Relaxed structures: P3m1 CuScS2(11-20) on Immm CsS(101)

3 cells of CuScS2(11-20) on 3 of CsS(101), with [1-100] along [11-1]; the film is strained by −0.2% and −2.4% in the plane and +1.1% along its normal. The learned potential PET-MAD placed the film on the substrate, for up to three pairs of terminations. DFT then relaxed up to 6 Å on each side of the interface, with the rest of the substrate held and the rest of the film rigid, and the same atoms of each slab alone.

The interface (30 Cs, 36 Cu, 102 S and 36 Sc atoms), relaxed in r2SCAN+rVV10:
204
Lattice="6.3054 0 0 0.1746 17.8952 0 0 0 56" pbc="T T F"
Cs 5.936 4.771 6.856
Cs 3.893 10.736 6.856
Cs 1.849 16.701 6.856
S 1.467 2.15 7.975
S 2.705 3.867 7.96
S 5.729 8.115 7.975
S 0.661 9.832 7.96
S 3.685 14.08 7.975
S 4.923 15.797 7.96
Cs 4.609 1.216 9.127
Cs 2.565 7.181 9.127
Cs 0.522 13.146 9.127
Cs 1.7 3.295 11.223
Cs 5.962 9.26 11.223
Cs 3.918 15.225 11.223
S 3.603 0.637 12.406
S 4.827 2.35 12.406
S 1.56 6.602 12.406
S 2.784 8.315 12.406
S 5.821 12.567 12.406
S 0.74 14.28 12.406
Cs 4.69 5.659 13.581
Cs 2.647 11.624 13.581
Cs 0.603 17.589 13.581
Cs 3.785 1.801 15.674
Cs 1.741 7.766 15.674
Cs 6.003 13.731 15.674
S 0.61 0.858 16.85
S 3.648 5.11 16.85
S 4.872 6.823 16.85
S 1.604 11.075 16.85
S 2.828 12.788 16.85
S 5.866 17.04 16.85
Cs 0.473 4.167 18.025
Cs 4.735 10.132 18.025
Cs 2.691 16.097 18.025
Cs 5.873 0.309 20.118
Cs 3.829 6.274 20.118
Cs 1.786 12.239 20.118
S 5.736 3.618 21.294
S 0.655 5.331 21.294
S 3.692 9.583 21.294
S 4.916 11.296 21.294
S 1.649 15.548 21.294
S 2.873 17.261 21.294
Cs 4.821 14.543 21.773
Cs 2.514 2.636 22.436
Cs 0.561 8.708 22.369
Cs 1.587 16.52 24.5
S 3.486 13.754 24.645
Cs 5.971 4.695 24.695
Cs 4.436 10.639 24.817
S 4.655 15.473 24.906
Cs 3.222 7.017 25.116
Cs 4.606 0.812 25.545
S 1.39 9.73 25.583
S 1.391 2.108 25.807
S 2.643 3.788 25.786
S 0.262 8.032 26.09
Cs 0.355 13.212 26.36
S 5.867 4.671 28.137
S 3.525 7.893 28.178
Sc 1.366 9.118 28.239
S 3.732 13.961 28.194
S 6.112 16.573 28.176
Sc 1.653 3.209 28.279
S 5.68 10.692 28.282
S 3.699 1.827 28.408
Cu 4.128 5.875 28.801
Sc 1.802 15.274 28.76
Cu 4.002 11.946 29.011
Cu 4.407 17.713 29.028
Cu 0.459 5.579 30.02
Sc 4.62 9.16 30.044
S 0.587 1.888 30.134
Sc 4.78 3.271 30.074
S 2.642 4.781 30.104
S 2.527 10.704 30.111
Cu 0.365 11.535 30.122
Sc 4.895 15.125 30.13
Cu 0.615 17.562 30.09
S 0.459 7.821 30.15
S 0.684 13.759 30.257
S 2.827 16.788 30.31
S 3.718 1.925 32.042
S 5.811 4.788 32.025
Cu 3.66 5.603 32.02
S 3.688 7.846 32.047
Sc 1.57 9.181 32.037
Cu 3.638 11.556 31.964
S 3.829 13.799 32.044
S 5.949 16.694 32.033
Sc 1.585 3.242 32.051
S 5.784 10.724 32.074
Sc 1.722 15.155 32.161
Cu 3.869 17.608 32.174
S 0.521 1.881 33.922
Sc 4.717 3.225 33.923
S 2.636 4.775 33.921
Cu 0.503 5.606 33.922
S 0.579 7.846 33.922
Sc 4.775 9.19 33.923
S 2.694 10.74 33.921
Cu 0.561 11.571 33.922
S 0.637 13.811 33.922
Sc 4.833 15.155 33.923
S 2.752 16.705 33.921
Cu 0.619 17.537 33.922
S 3.673 1.881 35.804
Sc 1.564 3.225 35.805
S 5.788 4.775 35.803
Cu 3.656 5.606 35.804
S 3.732 7.846 35.804
Sc 1.622 9.19 35.805
S 5.847 10.74 35.803
Cu 3.714 11.571 35.804
S 3.79 13.811 35.804
Sc 1.681 15.155 35.805
S 5.905 16.705 35.803
Cu 3.772 17.537 35.804
S 0.521 1.881 37.687
Sc 4.717 3.225 37.687
S 2.636 4.775 37.686
Cu 0.503 5.606 37.687
S 0.579 7.846 37.687
Sc 4.775 9.19 37.687
S 2.694 10.74 37.686
Cu 0.561 11.571 37.687
S 0.637 13.811 37.687
Sc 4.833 15.155 37.687
S 2.752 16.705 37.686
Cu 0.619 17.537 37.687
S 3.673 1.881 39.569
Sc 1.564 3.225 39.569
S 5.788 4.775 39.568
Cu 3.656 5.606 39.569
S 3.732 7.846 39.569
Sc 1.622 9.19 39.569
S 5.847 10.74 39.568
Cu 3.714 11.571 39.569
S 3.79 13.811 39.569
Sc 1.681 15.155 39.569
S 5.905 16.705 39.568
Cu 3.772 17.537 39.569
S 0.521 1.881 41.451
Sc 4.717 3.225 41.452
S 2.636 4.775 41.45
Cu 0.503 5.606 41.451
S 0.579 7.846 41.451
Sc 4.775 9.19 41.452
S 2.694 10.74 41.45
Cu 0.561 11.571 41.451
S 0.637 13.811 41.451
Sc 4.833 15.155 41.452
S 2.752 16.705 41.45
Cu 0.619 17.537 41.451
S 3.673 1.881 43.333
Sc 1.564 3.225 43.334
S 5.788 4.775 43.332
Cu 3.656 5.606 43.333
S 3.732 7.846 43.333
Sc 1.622 9.19 43.334
S 5.847 10.74 43.332
Cu 3.714 11.571 43.333
S 3.79 13.811 43.333
Sc 1.681 15.155 43.334
S 5.905 16.705 43.332
Cu 3.772 17.537 43.333
Sc 4.719 3.235 45.15
Sc 4.777 9.2 45.15
Sc 4.836 15.165 45.15
S 0.536 1.905 45.229
S 2.63 4.754 45.202
Cu 0.516 5.636 45.19
S 0.594 7.87 45.229
S 2.688 10.719 45.202
Cu 0.575 11.601 45.19
S 0.652 13.835 45.229
S 2.746 16.684 45.202
Cu 0.633 17.566 45.19
S 3.64 1.829 46.999
S 3.698 7.794 46.999
S 3.757 13.759 46.999
S 5.796 4.812 47.091
S 5.854 10.777 47.091
S 5.912 16.742 47.091
Cu 3.578 5.556 47.161
Cu 3.636 11.521 47.161
Cu 3.695 17.486 47.161
Sc 1.529 3.19 47.27
Sc 1.587 9.155 47.27
Sc 1.645 15.12 47.27
Cu 0.981 5.908 48.423
Cu 1.039 11.873 48.423
Cu 1.097 17.839 48.423
Sc 4.695 3.225 48.661
Sc 4.753 9.19 48.661
Sc 4.811 15.155 48.661
S 0.389 1.949 49.142
S 2.712 4.641 49.06
S 0.448 7.915 49.142
S 2.77 10.606 49.06
S 0.506 13.88 49.142
S 2.828 16.571 49.06

The strained slab of P3m1 CuScS2(11-20) alone (36 Cu, 72 S and 36 Sc atoms), relaxed in r2SCAN+rVV10:
144
Lattice="6.3054 0 0 0.1746 17.8952 0 0 0 34.56" pbc="T T F"
S 3.544 1.96 6.782
S 5.862 4.654 6.848
S 3.602 7.925 6.782
S 5.92 10.619 6.848
S 3.66 13.89 6.782
S 5.978 16.584 6.847
Sc 1.544 3.252 7.247
Sc 1.603 9.217 7.247
Sc 1.661 15.182 7.247
Cu 4.142 5.908 7.477
Cu 4.2 11.873 7.477
Cu 4.258 17.838 7.476
Sc 4.684 3.204 8.657
Cu 0.431 5.573 8.732
Sc 4.743 9.169 8.658
Cu 0.49 11.538 8.732
Sc 4.801 15.135 8.658
Cu 0.548 17.503 8.732
S 2.645 4.826 8.818
S 2.704 10.791 8.818
S 2.762 16.757 8.818
S 0.501 1.842 8.904
S 0.559 7.807 8.904
S 0.618 13.772 8.904
S 3.691 1.91 10.682
S 5.788 4.771 10.698
Cu 3.67 5.64 10.72
S 3.749 7.875 10.682
S 5.847 10.736 10.698
Cu 3.729 11.605 10.72
S 3.807 13.84 10.682
S 5.905 16.701 10.698
Cu 3.787 17.57 10.72
Sc 1.573 3.254 10.764
Sc 1.631 9.219 10.764
Sc 1.69 15.184 10.764
S 0.523 1.892 12.574
Sc 4.719 3.237 12.575
S 2.638 4.787 12.573
Cu 0.505 5.618 12.574
S 0.581 7.857 12.574
Sc 4.778 9.202 12.575
S 2.696 10.752 12.573
Cu 0.564 11.583 12.574
S 0.64 13.822 12.574
Sc 4.836 15.167 12.575
S 2.755 16.717 12.573
Cu 0.622 17.548 12.574
S 3.676 1.892 14.456
Sc 1.567 3.237 14.457
S 5.791 4.787 14.456
Cu 3.658 5.618 14.456
S 3.734 7.857 14.456
Sc 1.625 9.202 14.457
S 5.849 10.752 14.456
Cu 3.716 11.583 14.456
S 3.792 13.822 14.456
Sc 1.683 15.167 14.457
S 5.907 16.717 14.456
Cu 3.775 17.548 14.456
S 0.523 1.892 16.339
Sc 4.719 3.237 16.339
S 2.638 4.787 16.338
Cu 0.505 5.618 16.339
S 0.581 7.857 16.339
Sc 4.778 9.202 16.339
S 2.696 10.752 16.338
Cu 0.564 11.583 16.339
S 0.64 13.822 16.339
Sc 4.836 15.167 16.339
S 2.755 16.717 16.338
Cu 0.622 17.548 16.339
S 3.676 1.892 18.221
Sc 1.567 3.237 18.222
S 5.791 4.787 18.22
Cu 3.658 5.618 18.221
S 3.734 7.857 18.221
Sc 1.625 9.202 18.222
S 5.849 10.752 18.22
Cu 3.716 11.583 18.221
S 3.792 13.822 18.221
Sc 1.683 15.167 18.222
S 5.907 16.717 18.22
Cu 3.775 17.548 18.221
S 0.523 1.892 20.103
Sc 4.719 3.237 20.104
S 2.638 4.787 20.102
Cu 0.505 5.618 20.103
S 0.581 7.857 20.103
Sc 4.778 9.202 20.104
S 2.696 10.752 20.102
Cu 0.564 11.583 20.103
S 0.64 13.822 20.103
Sc 4.836 15.167 20.104
S 2.755 16.717 20.102
Cu 0.622 17.548 20.103
S 3.676 1.892 21.986
Sc 1.567 3.237 21.986
S 5.791 4.787 21.985
Cu 3.658 5.618 21.985
S 3.734 7.857 21.986
Sc 1.625 9.202 21.986
S 5.849 10.752 21.985
Cu 3.716 11.583 21.985
S 3.792 13.822 21.986
Sc 1.683 15.167 21.986
S 5.907 16.717 21.985
Cu 3.775 17.548 21.985
Sc 4.722 3.247 23.802
Cu 0.519 5.648 23.842
Sc 4.78 9.212 23.802
Cu 0.577 11.613 23.842
Sc 4.838 15.177 23.802
Cu 0.635 17.578 23.842
S 0.538 1.917 23.881
S 2.632 4.766 23.854
S 0.597 7.881 23.881
S 2.691 10.731 23.854
S 0.655 13.847 23.881
S 2.749 16.696 23.854
S 3.643 1.841 25.652
S 5.798 4.824 25.743
S 3.701 7.806 25.652
S 5.856 10.789 25.743
S 3.759 13.771 25.652
S 5.915 16.754 25.743
Cu 3.581 5.568 25.813
Cu 3.639 11.533 25.813
Cu 3.697 17.498 25.813
Sc 1.531 3.202 25.923
Sc 1.59 9.167 25.923
Sc 1.648 15.132 25.923
Cu 0.984 5.92 27.075
Cu 1.042 11.885 27.075
Cu 1.1 17.851 27.075
Sc 4.697 3.237 27.313
Sc 4.756 9.202 27.313
Sc 4.814 15.167 27.313
S 2.714 4.653 27.712
S 2.772 10.618 27.712
S 2.831 16.583 27.712
S 0.392 1.961 27.794
S 0.45 7.926 27.794
S 0.508 13.892 27.794
